Relaxed structures from a DFT study of Ti substituting for Ni at the coincidence interface of NiAl(110) with O-terminated α-quartz SiO2(0001)

They can include metastable forms and reference structures, such as a clean host or a free molecule. Learned potentials proposed many of the starting structures, and made any amorphous part.

A periodic cell (Al92Ni92O96Si40), relaxed in r2SCAN with the first 54 atoms held:
320
Lattice="8.5906 0 0 0 20.2483 0 -0.2055 -1.1179 22.9978" pbc="T T T"
Al 0.323 1.729 0.011
Al 5.979 9.548 0.025
Al 0.394 13.598 -0.001
Ni 4.376 11.595 0.145
Ni 4.623 15.631 0.084
Ni 7.573 15.771 0.084
Al 6.074 5.73 0.183
Ni 1.766 19.882 0.2
Ni 4.412 19.917 0.238
Ni 7.407 20.069 0.189
Ni 7.306 3.6 0.286
Ni 2.131 4.267 0.263
Ni 1.568 7.398 0.301
Ni 7.726 11.599 0.334
Ni 4.506 3.777 0.377
Ni 7.671 7.635 0.387
Ni 3.167 9.546 0.438
Ni 1.755 11.624 0.533
O 2.204 10.683 20.132
Si 1.721 12.199 20.113
Si 6.151 -0.818 20.418
Si 1.805 7.101 20.401
Si 5.924 9.851 20.381
Si 6.051 14.707 20.443
Si 1.688 17.089 20.406
Si 5.831 4.633 20.533
Si 1.35 2.234 20.606
O 5.475 0.411 21.19
O 1.165 8.38 21.202
O 6.087 8.532 21.294
O 2.344 15.921 21.348
O 1.01 3.581 21.419
O 5.422 11.062 21.354
O 6.557 13.489 21.383
O 5.229 15.69 21.448
O 6.41 18.176 21.432
O 2.326 6.003 21.451
Al 2.36 9.73 21.535
O 0.728 17.831 21.503
O 6.87 3.853 21.569
O 1.46 12.817 21.64
O 1.416 0.973 21.668
O 4.889 5.296 21.715
Al -0.101 4.444 22.546
Al 3.287 5 22.596
Al 5.874 12.322 22.563
Al 5.809 16.915 22.613
Al 5.644 0.659 22.918
Al 0.334 8.46 22.94
Al 3.006 16.685 22.894
Al 0.069 16.781 22.876
Al 2.833 0.674 22.972
Al 2.891 12.56 22.989
Ni 1.487 14.754 22.977
Ni 4.697 13.737 1.826
Ni 4.66 17.794 1.836
Ni 7.375 17.815 1.773
Ni 7.426 13.741 1.922
Al 3.175 15.75 1.944
Ni 1.736 17.773 1.903
Ni 7.421 1.653 2.001
Al 0.362 3.658 2.033
Ni 7.482 9.667 2.05
Al 0.327 15.74 1.971
Al 6.057 15.764 1.979
Al 0.268 19.825 2.041
Ni 1.721 1.56 2.06
Ni 4.566 1.613 2.069
Ni 4.494 5.675 2.065
Ni 7.556 5.657 2.066
Al 3.198 7.738 2.051
Al 6.007 7.652 2.079
Al 6.047 11.716 2.065
Ni 1.758 13.713 2.097
Al 3.124 19.817 2.119
Al 6.001 19.867 2.056
Al 3.115 3.597 2.25
Al 6.002 3.666 2.201
Ni 1.766 5.704 2.181
Ni 4.723 9.714 2.18
Al 3.269 11.697 2.248
Al 0.373 7.704 2.263
Ni 1.69 9.728 2.307
Al 0.283 11.726 2.316
Al 0.27 17.775 3.919
Al 3.183 17.779 3.942
Ni 1.751 15.756 3.96
Ni 4.62 15.782 3.988
Ni 7.455 15.763 4.004
Al 6.036 17.796 3.962
Al 0.279 1.602 4.082
Al 3.138 1.59 4.129
Al 6.035 1.605 4.1
Ni 7.495 3.631 4.113
Al 6.034 5.643 4.105
Al 0.317 5.653 4.142
Ni 4.607 7.658 4.071
Ni 7.442 7.656 4.098
Al 6.068 9.697 4.145
Al 0.297 13.76 4.114
Al 3.219 13.755 4.084
Al 6.031 13.76 4.05
Ni 1.684 19.816 4.065
Ni 4.599 19.813 4.053
Ni 7.457 19.817 4.052
Ni 1.681 3.622 4.178
Ni 4.59 3.618 4.167
Al 3.162 5.651 4.165
Ni 1.8 7.691 4.161
Al 0.286 9.709 4.206
Al 3.216 9.705 4.186
Ni 1.776 11.724 4.233
Ni 4.667 11.724 4.211
Ni 7.421 11.757 4.214
Ni 1.718 17.811 5.892
Al 0.357 15.76 6.05
Al 3.138 15.771 6.042
Ni 4.571 17.813 5.998
Ni 7.489 17.768 5.984
Ni 4.608 1.627 6.127
Ni 7.49 5.661 6.144
Al 0.31 7.692 6.146
Al 3.203 7.679 6.143
Al 6.026 7.66 6.114
Al 6.029 15.774 6.055
Al 0.283 19.821 6.094
Al 3.134 19.84 6.062
Al 6.041 19.824 6.06
Ni 1.672 1.6 6.169
Ni 7.481 1.601 6.162
Al 0.301 3.644 6.212
Al 3.119 3.627 6.163
Al 6.068 3.621 6.171
Ni 4.61 5.618 6.151
Ni 1.712 5.685 6.184
Ni 1.751 9.729 6.198
Ni 4.644 9.702 6.196
Ni 7.455 9.7 6.154
Al 0.29 11.74 6.234
Al 3.214 11.734 6.21
Al 6.057 11.758 6.244
Ni 1.768 13.722 6.159
Ni 4.617 13.763 6.165
Ni 7.46 13.768 6.177
Ni 4.48 15.813 8.046
Ni 7.588 15.786 8.033
Al 0.354 17.795 7.968
Al 3.08 17.825 7.955
Al 6.025 17.781 7.962
Ni 4.569 19.815 8.011
Al 3.146 1.6 8.089
Al 6.045 1.557 8.136
Ni 4.54 3.621 8.132
Al 6.079 5.64 8.108
Al 3.161 5.66 8.137
Ni 1.801 7.715 8.113
Ni 4.613 7.677 8.145
Ni 7.417 7.682 8.095
Ni 7.466 19.816 8.121
Ni 1.696 -0.389 8.172
Al 0.273 1.604 8.227
Al 0.284 5.715 8.238
Al 0.274 9.713 8.155
Al 3.215 9.707 8.16
Al 6.072 9.72 8.153
Ni 1.794 11.747 8.239
Al 0.362 13.749 8.162
Al 3.214 13.746 8.206
Ni 1.719 3.647 8.302
Ni 7.547 3.638 8.267
Ni 4.637 11.732 8.264
Al 5.967 13.855 8.258
Ni 1.784 15.733 8.305
Ni 7.393 11.795 8.38
Ni 4.543 17.781 9.764
Ni 7.452 17.865 9.794
Ni 6.072 15.87 9.852
Ni 1.815 1.615 10.036
Ni 4.574 1.625 9.97
Ni 1.794 5.68 10.021
Ni 4.66 5.726 9.961
Ni 0.311 7.666 10.011
Ni 4.691 9.678 10.01
Ni 1.715 9.759 9.984
Ni 7.511 13.847 9.961
Ni 1.695 17.858 9.973
Ni 7.365 1.665 10.133
Al 5.968 3.635 10.07
Ni 7.469 9.625 10.059
Ni 1.788 13.673 10.113
Ni 5.91 -0.491 10.157
Al 3.28 -0.438 10.214
Ni 7.38 5.635 10.154
Al 6.084 7.694 10.225
Al 3.246 11.637 10.345
Al 0.242 15.922 10.304
Al 0.125 -0.369 10.351
Al 3.153 7.713 10.402
Al 0.303 11.751 10.355
Al 3.283 15.846 10.384
Al 3.244 3.688 10.479
Al 0.377 3.613 10.596
Al 6.045 11.74 10.608
O 4.541 12.361 11.631
O 3.129 14.553 11.66
Al 5.998 17.595 11.679
O 7.599 11.472 11.768
Al 1.042 8.552 11.969
O 0.132 15.339 11.982
Al 5.507 0.907 12.068
O 3.623 4.133 12.242
Al 1.365 18.394 12.223
O 0.27 -0.42 12.293
O 0.637 4.204 12.277
Al 5.267 5.393 12.301
O 7.067 5.586 12.306
O 2.745 8.029 12.287
O 7.082 1.446 12.632
O 4.554 17.2 12.607
Si 3.91 13.518 12.663
O 2.787 19.188 12.844
O 7.197 17.367 12.921
O 4.949 6.873 13.109
O 4.434 1.717 13.16
Si 8.351 5.18 13.203
O 0.411 9.573 13.172
Si 8.072 10.866 13.247
Si 8.183 16.166 13.232
Si 8.247 0.656 13.382
Si 3.982 3.179 13.511
Si 3.783 7.831 13.55
O 5.092 14.28 13.49
Si 3.981 18.366 13.52
O 2.91 12.725 13.701
O 0.973 17.178 13.679
O 0.579 6.501 13.815
O 5.208 19.442 13.786
O 0.763 1.684 13.946
O 5.254 4.198 13.945
O 0.331 12.067 13.937
O 4.377 9.261 14.033
O 6.718 10.475 14.006
O 7.543 15.146 14.324
O 7.627 -0.175 14.646
O 7.768 4.468 14.567
O 2.888 3.103 14.689
Si 1.743 12.193 14.729
O 2.966 7.141 14.756
Si 6.072 14.573 14.767
Si 5.671 9.664 14.914
O 3.359 17.693 14.872
Si 6.147 -0.614 15.118
Si 1.81 17.331 15.136
Si 1.706 2.104 15.183
Si 6.301 4.379 15.217
Si 1.432 6.9 15.172
O 2.021 10.759 15.449
O 6.223 13.164 15.537
O 6.303 8.329 15.589
O 2.231 0.722 15.831
O 5.455 15.671 15.79
O 1.594 15.893 15.753
O 0.95 8.296 15.851
O 1.569 13.277 15.91
O 6.159 18.245 15.904
O 5.456 0.538 16
O 5.873 5.716 15.998
O 1.174 18.511 16.014
O 6.154 3.085 16.137
O 5.253 10.703 16.067
O 1.427 5.663 16.206
O 0.964 2.976 16.329
Si 1.54 9.652 16.551
Si 6.069 7.17 16.691
Si 5.712 12.125 16.668
Si 1.723 -0.438 16.831
Si 1.56 14.635 16.753
Si 5.766 16.933 16.76
Si 5.662 1.797 16.976
Si 1.234 4.355 17.131
O 2.829 9.268 17.444
O 4.384 12.67 17.395
O 0.358 10.26 17.482
O 7.392 7.059 17.624
O 4.768 7.499 17.583
O 0.199 14.71 17.621
O 4.431 17.181 17.646
O 2.993 -0.847 17.723
O 0.475 0.086 17.692
O 4.249 2.153 17.675
O 6.92 11.941 17.705
O 2.883 14.774 17.666
O 7.073 16.685 17.68
O -0.126 4.616 17.986
O 6.779 1.428 18.059
O 2.571 4.183 18.063
Si 3.865 8.541 18.437
Si 8.052 11.134 18.512
Si 3.842 13.747 18.454
Si 8.151 15.871 18.552
Si 3.878 18.377 18.598
Si 7.949 5.984 18.692
Si 8.055 0.747 18.751
Si 3.608 3.145 18.771
O 0.814 16.744 19.087
O 4.816 9.596 19.204
O 0.37 12.274 19.239
O 5.122 14.418 19.157
O 5.207 19.074 19.157
O 0.644 6.566 19.442
O 0.205 1.949 19.527
O 4.859 3.87 19.51
O 3.05 7.683 19.552
O 7.331 10.21 19.63
O 2.929 13.104 19.594
O 6.734 5.663 19.706
O 7.593 -0.397 19.786
O 2.96 17.915 19.84
O 2.789 2.307 19.879
O 7.424 15.335 19.876

A periodic cell (Al92Ni91O96Si40Ti), relaxed in r2SCAN with the first 54 atoms held:
320
Lattice="8.5906 0 0 0 20.2483 0 -0.2055 -1.1179 22.9978" pbc="T T T"
Al 0.323 1.729 0.011
Al 5.979 9.548 0.025
Al 0.394 13.598 -0.001
Ni 4.376 11.595 0.145
Ni 4.623 15.631 0.084
Ni 7.573 15.771 0.084
Al 6.074 5.73 0.183
Ni 1.766 19.882 0.2
Ni 4.412 19.917 0.238
Ni 7.407 20.069 0.189
Ni 7.306 3.6 0.286
Ni 2.131 4.267 0.263
Ni 1.568 7.398 0.301
Ni 7.726 11.599 0.334
Ni 4.506 3.777 0.377
Ni 7.671 7.635 0.387
Ni 3.167 9.546 0.438
Ni 1.755 11.624 0.533
O 2.204 10.683 20.132
Si 1.721 12.199 20.113
Si 6.151 -0.818 20.418
Si 1.805 7.101 20.401
Si 5.924 9.851 20.381
Si 6.051 14.707 20.443
Si 1.688 17.089 20.406
Si 5.831 4.633 20.533
Si 1.35 2.234 20.606
O 5.475 0.411 21.19
O 1.165 8.38 21.202
O 6.087 8.532 21.294
O 2.344 15.921 21.348
O 1.01 3.581 21.419
O 5.422 11.062 21.354
O 6.557 13.489 21.383
O 5.229 15.69 21.448
O 6.41 18.176 21.432
O 2.326 6.003 21.451
Al 2.36 9.73 21.535
O 0.728 17.831 21.503
O 6.87 3.853 21.569
O 1.46 12.817 21.64
O 1.416 0.973 21.668
O 4.889 5.296 21.715
Al -0.101 4.444 22.546
Al 3.287 5 22.596
Al 5.874 12.322 22.563
Al 5.809 16.915 22.613
Al 5.644 0.659 22.918
Al 0.334 8.46 22.94
Al 3.006 16.685 22.894
Al 0.069 16.781 22.876
Al 2.833 0.674 22.972
Al 2.891 12.56 22.989
Ni 1.487 14.754 22.977
Ni 4.694 13.731 1.829
Ni 4.657 17.791 1.838
Ni 7.371 17.814 1.774
Ni 7.418 13.744 1.903
Al 3.17 15.745 1.94
Ni 1.733 17.769 1.901
Ni 7.417 1.644 2
Al 0.352 3.653 2.038
Al 0.324 15.736 1.967
Al 6.052 15.762 1.976
Al 0.266 19.822 2.045
Ni 1.715 1.557 2.062
Ni 4.562 1.612 2.072
Ni 4.491 5.674 2.062
Ni 7.547 5.651 2.07
Al 6.008 7.649 2.091
Al 3.187 7.735 2.064
Ni 7.474 9.665 2.061
Al 6.045 11.709 2.07
Ni 1.751 13.706 2.096
Al 3.12 19.815 2.122
Al 5.997 19.864 2.06
Al 3.106 3.595 2.249
Al 6.002 3.66 2.205
Ni 1.744 5.702 2.182
Ni 4.72 9.704 2.195
Al 3.262 11.684 2.248
Al 0.357 7.699 2.272
Ni 1.674 9.719 2.312
Al 0.274 11.719 2.321
Al 0.264 17.771 3.916
Al 3.178 17.774 3.94
Al 6.027 13.748 4.042
Ni 1.745 15.751 3.951
Ni 4.612 15.77 3.979
Ni 7.447 15.756 3.998
Al 6.028 17.791 3.962
Al 0.27 1.595 4.087
Al 3.13 1.583 4.133
Al 6.029 1.595 4.104
Ni 7.486 3.628 4.132
Al 3.145 5.649 4.148
Al 6.034 5.635 4.114
Ni 7.435 7.65 4.133
Ni 4.607 7.652 4.084
Al 3.208 13.747 4.076
Al 0.285 13.754 4.105
Ni 1.679 19.813 4.075
Ni 4.591 19.807 4.064
Ni 7.45 19.81 4.062
Ni 1.667 3.621 4.177
Ni 4.58 3.611 4.158
Al 0.292 5.648 4.159
Ni 1.76 7.686 4.184
Al 0.266 9.701 4.231
Al 3.198 9.695 4.19
Al 6.064 9.691 4.172
Ni 1.759 11.714 4.239
Ni 4.655 11.717 4.204
Ni 7.417 11.734 4.239
Ni 1.713 17.8 5.885
Al 0.346 15.76 6.038
Al 3.125 15.769 6.032
Al 6.021 15.772 6.041
Ni 4.557 17.805 6.001
Ni 7.482 17.764 5.977
Ni 4.597 1.597 6.13
Ni 4.582 5.603 6.108
Al 6.015 7.65 6.146
Al 3.192 7.672 6.14
Ni 1.75 13.729 6.143
Ni 4.594 13.769 6.148
Al 0.284 19.81 6.109
Al 3.124 19.826 6.079
Al 6.024 19.81 6.077
Ni 1.663 1.586 6.175
Ni 7.47 1.572 6.171
Al 0.29 3.624 6.218
Al 3.108 3.607 6.156
Al 6.049 3.582 6.163
Ni 1.702 5.675 6.167
Ni 7.484 5.659 6.22
Al 0.264 7.688 6.214
Ni 1.735 9.72 6.211
Ni 4.615 9.698 6.194
Al 0.287 11.74 6.245
Al 3.188 11.735 6.208
Al 6.028 11.778 6.23
Ni 7.457 13.772 6.165
Ni 7.441 9.693 6.251
Ni 4.476 15.822 8.027
Ni 7.575 15.779 8.023
Al 0.341 17.789 7.957
Al 3.07 17.812 7.964
Al 6.027 17.774 7.956
Al 3.134 1.561 8.092
Ni 4.491 3.568 8.145
Al 5.976 5.48 8.073
Al 3.157 5.644 8.117
Ni 1.794 7.7 8.085
Ni 4.601 7.67 8.143
Ni 4.543 19.792 8.059
Ni 7.457 19.805 8.13
Al 6.024 1.533 8.156
Al 0.278 1.577 8.237
Al 3.174 9.704 8.184
Al 0.303 9.781 8.24
Al 5.973 9.882 8.165
Al 0.356 13.763 8.155
Al 3.191 13.772 8.192
Al 5.944 13.865 8.232
Ni 1.706 19.838 8.23
Ni 1.73 3.609 8.3
Ni 7.547 3.595 8.284
Al 0.321 5.624 8.277
Ni 1.791 11.762 8.276
Ni 4.572 11.772 8.266
Ni 7.389 11.833 8.338
Ni 1.765 15.738 8.289
Ti 7.245 7.683 8.664
Ni 6.064 15.854 9.848
Ni 4.558 17.778 9.762
Ni 7.452 17.845 9.797
Ni 7.476 13.827 9.943
Ni 4.527 1.586 10.002
Ni 1.866 5.639 10.034
Ni 4.647 5.744 9.976
Ni 4.649 9.633 10.047
Ni 1.662 17.827 9.96
Ni 1.84 1.576 10.059
Ni 7.372 1.668 10.138
Al 5.941 3.603 10.072
Ni 0.47 7.627 10.058
Ni 1.741 9.755 10.071
Ni 1.782 13.686 10.119
Ni 5.919 -0.495 10.176
Ni 7.229 5.763 10.183
Ni 7.31 9.519 10.171
Al 0.108 -0.376 10.346
Al 0.285 11.779 10.316
Al 0.224 15.881 10.316
Al 3.058 7.723 10.376
Al 3.25 11.632 10.358
Al 3.277 15.851 10.353
Al 3.292 -0.503 10.455
Al 0.389 3.597 10.543
Al 3.253 3.671 10.505
Al 6.013 11.768 10.543
Al 5.746 7.713 10.979
O 4.557 12.374 11.624
O 3.142 14.568 11.646
O 7.61 11.267 11.662
Al 5.99 17.521 11.667
O 0.176 15.351 12.021
Al 5.54 0.965 12.066
O 0.615 4.187 12.249
Al 0.874 8.046 12.241
Al 1.35 18.374 12.182
O 0.305 -0.415 12.317
O 3.615 4.163 12.31
Al 5.234 5.314 12.288
O 2.68 8.024 12.337
O 7.029 5.583 12.386
O 2.899 19.215 12.549
O 7.12 1.479 12.637
Si 3.926 13.537 12.643
O 4.594 17.178 12.69
O 5.059 7.077 12.781
O 7.212 17.386 12.905
O 4.506 1.768 13.217
Si 8.353 5.153 13.181
O 0.343 9.397 13.155
Si 8.088 10.739 13.17
Si 8.192 16.189 13.239
Si 8.271 0.669 13.383
Si 4.011 18.437 13.445
Si 3.815 7.862 13.477
O 5.107 14.291 13.481
Si 3.997 3.202 13.57
O 0.654 6.558 13.694
O 2.925 12.736 13.679
O 0.975 17.241 13.683
O 5.221 19.514 13.749
O 0.372 11.956 13.802
O 0.792 1.7 13.943
O 5.251 4.28 13.988
O 6.714 10.466 13.962
O 4.369 9.248 14.073
O 7.549 15.182 14.345
O 7.821 4.524 14.6
O 3.129 6.955 14.637
O 7.64 -0.15 14.651
O 2.908 3.094 14.746
Si 1.734 12.189 14.662
Si 6.07 14.603 14.763
O 3.281 17.933 14.808
Si 5.69 9.682 14.911
Si 6.15 -0.583 15.099
Si 1.577 6.854 15.107
Si 1.806 17.381 15.135
Si 1.717 2.082 15.202
Si 6.342 4.415 15.24
O 2.03 10.781 15.432
O 6.222 13.199 15.545
O 6.333 8.344 15.575
O 1.716 15.902 15.684
O 2.216 0.677 15.815
O 1.139 8.262 15.767
O 1.484 13.296 15.811
O 5.435 15.702 15.775
O 6.138 18.267 15.868
O 5.462 0.564 15.993
O 5.918 5.754 16.014
O 5.268 10.724 16.047
O 6.183 3.104 16.127
O 1.47 5.603 16.094
O 1.135 18.47 16.102
O 0.967 2.945 16.35
Si 1.587 9.658 16.523
Si 6.096 7.21 16.706
Si 5.733 12.139 16.664
Si 1.563 14.643 16.682
Si 5.754 16.963 16.744
Si 1.701 -0.446 16.859
Si 5.665 1.821 16.97
Si 1.244 4.348 17.104
O 2.864 9.306 17.436
O 0.361 10.192 17.447
O 4.412 12.645 17.424
O 0.199 14.776 17.538
O 4.244 2.193 17.642
O 7.411 7.117 17.646
O 4.774 7.524 17.568
O 2.877 14.718 17.613
O 4.404 17.214 17.61
O 0.456 0.124 17.688
O 6.967 11.921 17.659
O 7.055 16.722 17.675
O 2.976 -0.815 17.757
O -0.125 4.667 17.914
O 6.762 1.455 18.071
O 2.568 4.21 18.052
Si 3.869 8.553 18.441
Si 8.073 11.099 18.485
Si 3.841 13.738 18.452
Si 8.145 15.891 18.525
Si 3.872 18.39 18.6
Si 7.951 6.001 18.686
Si 8.04 0.767 18.76
Si 3.602 3.162 18.762
O 0.808 16.748 19.086
O 4.816 9.602 19.207
O 0.393 12.248 19.197
O 5.104 14.434 19.159
O 5.21 19.07 19.153
O 0.649 6.551 19.445
O 0.19 1.967 19.534
O 4.851 3.878 19.508
O 3.038 7.678 19.525
O 7.328 10.199 19.605
O 2.924 13.111 19.595
O 6.731 5.648 19.678
O 7.589 -0.39 19.78
O 2.776 2.309 19.85
O 7.421 15.309 19.832
O 2.963 17.907 19.837

A periodic cell (Al92Ni91O96Si40Ti), relaxed in r2SCAN with the first 54 atoms held:
320
Lattice="8.5906 0 0 0 20.2483 0 -0.2055 -1.1179 22.9978" pbc="T T T"
Al 0.323 1.729 0.011
Al 5.979 9.548 0.025
Al 0.394 13.598 -0.001
Ni 4.376 11.595 0.145
Ni 4.623 15.631 0.084
Ni 7.573 15.771 0.084
Al 6.074 5.73 0.183
Ni 1.766 19.882 0.2
Ni 4.412 19.917 0.238
Ni 7.407 20.069 0.189
Ni 7.306 3.6 0.286
Ni 2.131 4.267 0.263
Ni 1.568 7.398 0.301
Ni 7.726 11.599 0.334
Ni 4.506 3.777 0.377
Ni 7.671 7.635 0.387
Ni 3.167 9.546 0.438
Ni 1.755 11.624 0.533
O 2.204 10.683 20.132
Si 1.721 12.199 20.113
Si 6.151 -0.818 20.418
Si 1.805 7.101 20.401
Si 5.924 9.851 20.381
Si 6.051 14.707 20.443
Si 1.688 17.089 20.406
Si 5.831 4.633 20.533
Si 1.35 2.234 20.606
O 5.475 0.411 21.19
O 1.165 8.38 21.202
O 6.087 8.532 21.294
O 2.344 15.921 21.348
O 1.01 3.581 21.419
O 5.422 11.062 21.354
O 6.557 13.489 21.383
O 5.229 15.69 21.448
O 6.41 18.176 21.432
O 2.326 6.003 21.451
Al 2.36 9.73 21.535
O 0.728 17.831 21.503
O 6.87 3.853 21.569
O 1.46 12.817 21.64
O 1.416 0.973 21.668
O 4.889 5.296 21.715
Al -0.101 4.444 22.546
Al 3.287 5 22.596
Al 5.874 12.322 22.563
Al 5.809 16.915 22.613
Al 5.644 0.659 22.918
Al 0.334 8.46 22.94
Al 3.006 16.685 22.894
Al 0.069 16.781 22.876
Al 2.833 0.674 22.972
Al 2.891 12.56 22.989
Ni 1.487 14.754 22.977
Ni 4.695 13.728 1.826
Ni 4.659 17.784 1.828
Ni 7.372 17.808 1.766
Ni 7.424 13.731 1.917
Al 3.169 15.736 1.935
Ni 1.734 17.763 1.895
Ni 7.422 1.642 2.019
Al 0.358 3.648 2.043
Al 0.329 15.724 1.964
Al 6.057 15.752 1.971
Al 0.269 19.817 2.038
Ni 1.716 1.557 2.072
Ni 4.564 1.602 2.086
Ni 7.55 5.644 2.068
Ni 4.496 5.666 2.069
Al 6.008 7.64 2.086
Al 3.198 7.727 2.052
Ni 7.478 9.655 2.059
Al 6.044 11.701 2.066
Ni 1.756 13.694 2.097
Al 3.119 19.81 2.114
Al 5.998 19.858 2.057
Al 5.998 3.648 2.211
Ni 1.765 5.694 2.184
Ni 4.723 9.695 2.191
Al 3.27 11.673 2.247
Al 3.114 3.584 2.256
Al 0.368 7.686 2.267
Ni 1.686 9.709 2.309
Al 0.281 11.705 2.316
Al 0.275 17.751 3.902
Al 3.169 17.753 3.923
Al 6.033 17.773 3.942
Al 6.028 13.728 4.039
Ni 1.748 15.723 3.955
Ni 7.459 15.735 3.991
Ni 4.611 15.756 3.965
Ni 4.576 19.786 4.045
Ni 7.465 19.795 4.04
Al 0.276 1.579 4.11
Al 6.025 1.58 4.131
Ni 7.489 3.596 4.131
Al 0.314 5.624 4.146
Al 6.03 5.615 4.111
Ni 4.604 7.633 4.08
Ni 7.44 7.627 4.108
Al 0.293 13.729 4.107
Al 3.219 13.725 4.074
Ni 1.685 19.791 4.061
Al 3.135 1.567 4.154
Ni 1.681 3.595 4.191
Ni 4.581 3.589 4.189
Al 3.157 5.624 4.169
Ni 1.795 7.666 4.165
Al 0.283 9.68 4.215
Al 3.211 9.675 4.196
Al 6.066 9.668 4.162
Ni 1.774 11.692 4.231
Ni 4.66 11.692 4.219
Ni 7.42 11.725 4.216
Ni 7.506 17.724 5.935
Ni 1.716 17.766 5.89
Ni 4.538 17.763 5.948
Al 0.352 15.716 6.046
Al 3.131 15.728 6.034
Al 6.026 15.723 6.012
Al 6.027 19.79 6.009
Ni 4.601 5.585 6.146
Ni 7.484 5.616 6.138
Al 6.029 7.624 6.128
Ni 1.77 13.684 6.133
Al 0.291 19.784 6.094
Al 3.115 19.803 6.086
Ni 1.673 1.558 6.209
Ni 4.571 1.585 6.195
Ni 7.486 1.561 6.221
Al 0.302 3.598 6.241
Al 3.107 3.581 6.204
Al 6.054 3.571 6.195
Ni 1.709 5.64 6.181
Al 3.192 7.639 6.154
Al 0.308 7.652 6.16
Ni 1.743 9.686 6.216
Ni 4.63 9.656 6.215
Ni 7.464 9.662 6.182
Al 0.296 11.696 6.236
Al 3.204 11.689 6.215
Al 6.05 11.709 6.24
Ni 4.607 13.715 6.153
Ni 7.458 13.719 6.167
Al 6.02 17.719 7.842
Ni 7.549 15.726 8.016
Ni 4.507 15.751 8.01
Al 0.335 17.737 7.962
Al 3.084 17.773 7.96
Ni 4.617 19.747 7.975
Ni 7.404 19.732 8.023
Al 3.159 5.613 8.14
Al 6.07 5.603 8.098
Ni 4.605 7.644 8.146
Ni 7.433 7.65 8.128
Ni 1.787 7.663 8.135
Al 0.37 13.716 8.136
Al 3.087 1.535 8.213
Al 6.029 1.5 8.203
Ni 4.527 3.56 8.177
Al 0.276 5.663 8.232
Al 0.289 9.669 8.204
Al 3.187 9.661 8.19
Al 6.068 9.678 8.164
Al 3.211 13.709 8.197
Al 5.964 13.784 8.231
Ni 1.656 19.802 8.229
Al 0.288 1.546 8.325
Ni 7.523 3.582 8.274
Ni 1.793 11.708 8.255
Ni 4.627 11.682 8.262
Ni 7.41 11.745 8.34
Ni 1.782 15.702 8.31
Ni 1.712 3.59 8.378
Ni 4.669 17.664 9.704
Ni 7.333 17.706 9.727
Ni 7.518 13.778 9.934
Ni 6.055 15.709 9.887
Ni 1.784 5.705 10.023
Ni 4.67 5.721 9.962
Ni 4.676 9.665 10.02
Ni 1.664 17.846 9.98
Ni 4.53 1.59 10.071
Al 5.966 3.613 10.092
Ni 7.364 5.631 10.132
Ni 0.315 7.653 10.061
Ni 7.437 9.621 10.089
Ni 1.726 9.714 10.056
Ni 1.776 13.654 10.098
Al 3.431 19.607 10.103
Ni 7.375 1.659 10.203
Al 6.072 7.689 10.225
Ni 5.936 19.74 10.179
Al 8.459 19.677 10.239
Al 3.256 11.631 10.349
Al 0.311 11.743 10.329
Al 0.239 15.856 10.315
Al 3.158 7.697 10.427
Al 3.283 15.821 10.354
Al 3.248 3.767 10.518
Al 0.337 3.714 10.589
Al 6.044 11.747 10.574
Ti 1.756 1.335 10.749
O 4.567 12.364 11.627
O 7.638 11.322 11.707
O 3.155 14.557 11.658
Al 5.988 17.576 11.677
O 0.199 15.406 12.03
O 0.458 -0.164 12.192
Al 5.496 0.798 12.167
Al 0.951 8.06 12.207
Al 1.434 18.486 12.189
O 0.646 4.235 12.321
O 3.663 4.219 12.311
Al 5.264 5.424 12.284
O 7.066 5.623 12.322
O 2.777 7.967 12.3
Si 3.95 13.532 12.654
O 4.595 17.236 12.693
O 7.017 1.453 12.783
O 7.243 17.461 12.885
O 2.837 19.264 12.875
O 4.324 1.724 13.081
O 0.486 9.457 13.098
Si 8.349 5.227 13.199
O 4.979 6.844 13.206
Si 8.162 10.753 13.184
Si 8.223 16.262 13.239
Si 8.281 0.716 13.392
Si 4.024 3.202 13.532
O 5.136 14.302 13.473
Si 3.828 7.851 13.557
Si 4.018 18.43 13.556
O 0.628 6.643 13.706
O 2.97 12.738 13.712
O 0.999 17.3 13.693
O 0.415 11.987 13.826
O 5.26 19.535 13.766
O 0.808 1.757 13.925
O 5.343 4.13 13.975
O 4.433 9.293 13.984
O 6.826 10.418 14.003
O 7.555 15.254 14.332
O 7.746 -0.239 14.607
O 7.817 4.624 14.624
O 2.949 3.12 14.734
Si 1.773 12.194 14.692
O 2.978 7.238 14.79
Si 6.098 14.63 14.755
Si 5.716 9.684 14.891
O 3.379 17.805 14.92
Si 6.234 -0.578 15.098
Si 1.745 2.133 15.195
Si 1.45 6.972 15.174
Si 1.838 17.383 15.15
Si 6.343 4.418 15.252
O 2.044 10.78 15.459
O 6.273 13.229 15.538
O 6.293 8.345 15.607
O 1.649 15.91 15.696
O 2.216 0.724 15.82
O 1.521 13.299 15.844
O 5.447 15.716 15.774
O 5.58 0.621 15.946
O 0.922 8.335 15.861
O 6.161 18.286 15.883
O 5.838 5.735 16.017
O 5.288 10.761 16.004
O 1.412 5.68 16.126
O 1.183 18.503 16.093
O 6.281 3.14 16.205
O 0.977 3.002 16.32
Si 1.541 9.69 16.561
Si 5.736 12.171 16.642
Si 6.054 7.188 16.705
Si 1.556 14.654 16.701
Si 5.761 16.973 16.747
Si 1.72 -0.414 16.859
Si 5.71 1.847 16.982
Si 1.244 4.392 17.102
O 2.823 9.278 17.449
O 4.396 12.698 17.362
O 0.358 10.294 17.484
O 4.264 2.204 17.619
O 7.383 7.077 17.629
O 4.753 7.509 17.594
O 0.19 14.759 17.56
O 2.867 14.764 17.636
O 4.415 17.226 17.618
O 0.462 0.133 17.689
O 6.918 11.964 17.704
O 7.061 16.726 17.678
O 2.998 -0.781 17.758
O 2.588 4.23 18.024
O -0.111 4.652 17.954
O 6.746 1.425 18.119
Si 3.857 8.554 18.447
Si 3.837 13.753 18.436
Si 8.043 11.156 18.517
Si 8.144 15.889 18.531
Si 3.873 18.402 18.599
Si 3.607 3.17 18.74
Si 7.947 5.998 18.689
Si 8.045 0.753 18.777
O 0.809 16.746 19.088
O 4.813 9.607 19.204
O 0.363 12.289 19.249
O 5.105 14.425 19.161
O 5.212 19.077 19.155
O 0.646 6.574 19.435
O 0.182 1.959 19.549
O 4.852 3.876 19.507
O 3.047 7.689 19.555
O 7.326 10.215 19.621
O 2.924 13.095 19.568
O 6.736 5.654 19.697
O 7.601 -0.411 19.793
O 2.765 2.32 19.823
O 7.417 15.322 19.844
O 2.956 17.917 19.831
